Relaxed structures: Fm-3m NaBr(100) on Fd-3m Si(100)

4 cells of NaBr(100) on 5 of Si(100), with [01-1] along [01-3]; the film is strained by +3.1% and +3.1% in the plane and −1.0% along its normal. The learned potential PET-MAD placed the film on the substrate, for up to three pairs of terminations. DFT then relaxed up to 6 Å on each side of the interface, with the rest of the substrate held and the rest of the film rigid, and the same atoms of each slab alone.

The interface (28 Br, 10 H, 28 Na and 85 Si atoms), relaxed in r2SCAN+rVV10:
151
Lattice="3.8403 7.6806 0 -7.6806 3.8403 0 0 0 57.6" pbc="T T F"
H -1.918 1.659 7.092
H -5.758 5.5 7.092
H -1.918 5.5 7.092
H 1.923 5.5 7.092
H -1.918 9.34 7.092
H -5.766 3.691 8.242
H -1.926 3.691 8.242
H -5.766 7.531 8.242
H -1.926 7.531 8.242
H 1.915 7.531 8.242
Si -1.92 2.223 8.466
Si -5.761 6.063 8.466
Si -1.92 6.063 8.466
Si 1.92 6.063 8.466
Si -1.92 9.904 8.466
Si -0.001 1.895 9.757
Si -3.842 5.736 9.757
Si -0.001 5.736 9.757
Si -3.842 9.576 9.757
Si -0.001 9.576 9.757
Si -3.84 3.818 11.114
Si 0 3.818 11.114
Si -3.84 7.658 11.114
Si 0 7.658 11.114
Si -3.84 11.498 11.114
Si -5.761 3.842 12.47
Si -1.921 3.842 12.47
Si 1.92 3.842 12.47
Si -1.921 7.683 12.47
Si 1.92 7.683 12.47
Si -1.92 1.92 13.824
Si -5.76 5.76 13.824
Si -1.92 5.76 13.824
Si 1.92 5.76 13.824
Si -1.92 9.601 13.824
Si -3.84 1.92 15.182
Si 0 1.92 15.182
Si -3.84 5.76 15.182
Si 0 5.76 15.182
Si -3.84 9.601 15.182
Si 0 0 16.54
Si -3.84 3.84 16.54
Si 0 3.84 16.54
Si -3.84 7.681 16.54
Si 0 7.681 16.54
Si -5.76 3.84 17.898
Si -1.92 3.84 17.898
Si 1.92 3.84 17.898
Si -1.92 7.681 17.898
Si 1.92 7.681 17.898
Si -1.92 1.92 19.255
Si -5.76 5.76 19.255
Si -1.92 5.76 19.255
Si 1.92 5.76 19.255
Si -1.92 9.601 19.255
Si -3.84 1.92 20.613
Si 0 1.92 20.613
Si -3.84 5.76 20.613
Si 0 5.76 20.613
Si -3.84 9.601 20.613
Si 0 0 21.971
Si -3.84 3.84 21.971
Si 0 3.84 21.971
Si -3.84 7.681 21.971
Si 0 7.681 21.971
Si -5.76 3.84 23.329
Si -1.92 3.84 23.329
Si 1.92 3.84 23.329
Si -1.92 7.681 23.329
Si 1.92 7.681 23.329
Si -1.92 1.92 24.686
Si -5.76 5.76 24.686
Si -1.92 5.76 24.686
Si 1.92 5.76 24.686
Si -1.92 9.601 24.686
Si 0.006 1.846 26.035
Si -3.83 1.973 26.036
Si -0.007 5.693 26.013
Si -3.847 5.829 26.044
Si -3.835 9.605 26.102
Si 0.009 7.66 27.264
Si -0.022 3.748 27.364
Si -3.781 3.936 27.404
Si -3.82 7.696 27.509
Si -3.84 11.51 27.506
Si 1.818 7.737 28.749
Si 1.836 3.78 28.799
Si -1.875 3.884 28.783
Si -5.722 3.977 28.849
Si -1.803 7.585 28.775
Si -0.919 9.618 29.51
Si 1.106 5.772 29.849
Si -2.51 1.968 30.023
Si -1.303 5.738 30.143
Si -5.103 5.85 30.133
Br 2.16 5.895 32.103
Br 0.506 2.152 32.77
Na -4.078 6.857 32.789
Na -2.467 1.349 32.931
Na -6.06 3.299 32.861
Na -0.662 5.05 32.959
Br -1.495 8.168 33.026
Br -3.356 4.102 33.203
Na 0.505 2.231 35.777
Br -4.342 7.087 35.83
Br -2.353 1.201 35.861
Br -6.317 3.204 35.862
Br -0.421 5.127 35.854
Na 2.406 6.053 35.932
Na -1.447 8.027 35.864
Na -3.38 4.154 35.952
Na -2.388 1.275 38.789
Br 0.492 2.235 38.789
Na -6.228 3.195 38.789
Br -3.348 4.155 38.789
Na -0.468 5.115 38.789
Br 2.412 6.075 38.789
Na -4.308 7.035 38.789
Br -1.428 7.995 38.789
Br -2.388 1.275 41.704
Na 0.492 2.235 41.704
Br -6.228 3.195 41.704
Na -3.348 4.155 41.704
Br -0.468 5.115 41.704
Na 2.412 6.075 41.704
Br -4.308 7.035 41.704
Na -1.428 7.995 41.704
Na -2.388 1.275 44.619
Br 0.492 2.235 44.619
Na -6.228 3.195 44.619
Br -3.348 4.155 44.619
Na -0.468 5.115 44.619
Br 2.412 6.075 44.619
Na -4.308 7.035 44.619
Br -1.428 7.995 44.619
Br -2.391 1.274 47.522
Br -6.231 3.194 47.522
Br -0.471 5.114 47.522
Br -4.311 7.034 47.522
Na 0.503 2.242 47.559
Na -3.337 4.162 47.559
Na 2.423 6.082 47.559
Na -1.417 8.002 47.559
Na -2.387 1.276 50.391
Na -6.227 3.196 50.391
Na -0.467 5.116 50.391
Na -4.307 7.036 50.391
Br 0.491 2.233 50.51
Br -3.349 4.153 50.51
Br 2.411 6.074 50.51
Br -1.429 7.994 50.51

The strained slab of Fm-3m NaBr(100) alone (28 Br and 28 Na atoms), relaxed in r2SCAN+rVV10:
56
Lattice="3.8403 7.6806 0 -7.6806 3.8403 0 0 0 30.72" pbc="T T F"
Br 0.556 2.239 6.554
Br -3.284 4.159 6.554
Br 2.476 6.08 6.554
Br -1.364 8 6.554
Na -2.323 1.28 6.672
Na -6.164 3.2 6.672
Na -0.403 5.12 6.672
Na -4.244 7.04 6.672
Br -2.326 1.28 9.543
Na 0.556 2.239 9.508
Br -6.166 3.2 9.543
Na -3.285 4.159 9.508
Br -0.405 5.12 9.543
Na 2.476 6.08 9.508
Br -4.246 7.04 9.543
Na -1.364 8 9.508
Na -2.325 1.279 12.446
Br 0.555 2.239 12.446
Na -6.165 3.199 12.446
Br -3.285 4.159 12.446
Na -0.405 5.119 12.446
Br 2.475 6.08 12.446
Na -4.245 7.04 12.446
Br -1.365 8 12.446
Br -2.325 1.279 15.361
Na 0.555 2.239 15.361
Br -6.165 3.199 15.361
Na -3.285 4.159 15.361
Br -0.405 5.119 15.361
Na 2.475 6.08 15.361
Br -4.245 7.04 15.361
Na -1.365 8 15.361
Na -2.325 1.279 18.276
Br 0.555 2.239 18.276
Na -6.165 3.199 18.276
Br -3.285 4.159 18.276
Na -0.405 5.119 18.276
Br 2.475 6.08 18.276
Na -4.245 7.04 18.276
Br -1.365 8 18.276
Br -2.328 1.278 21.179
Na 0.566 2.246 21.215
Br -6.168 3.198 21.179
Na -3.274 4.166 21.215
Br -0.408 5.118 21.179
Na 2.486 6.086 21.215
Br -4.248 7.039 21.179
Na -1.354 8.006 21.215
Na -2.324 1.28 24.048
Na -6.164 3.2 24.048
Na -0.404 5.12 24.048
Na -4.244 7.04 24.048
Br 0.554 2.237 24.166
Br -3.286 4.157 24.166
Br 2.474 6.078 24.166
Br -1.366 7.998 24.166
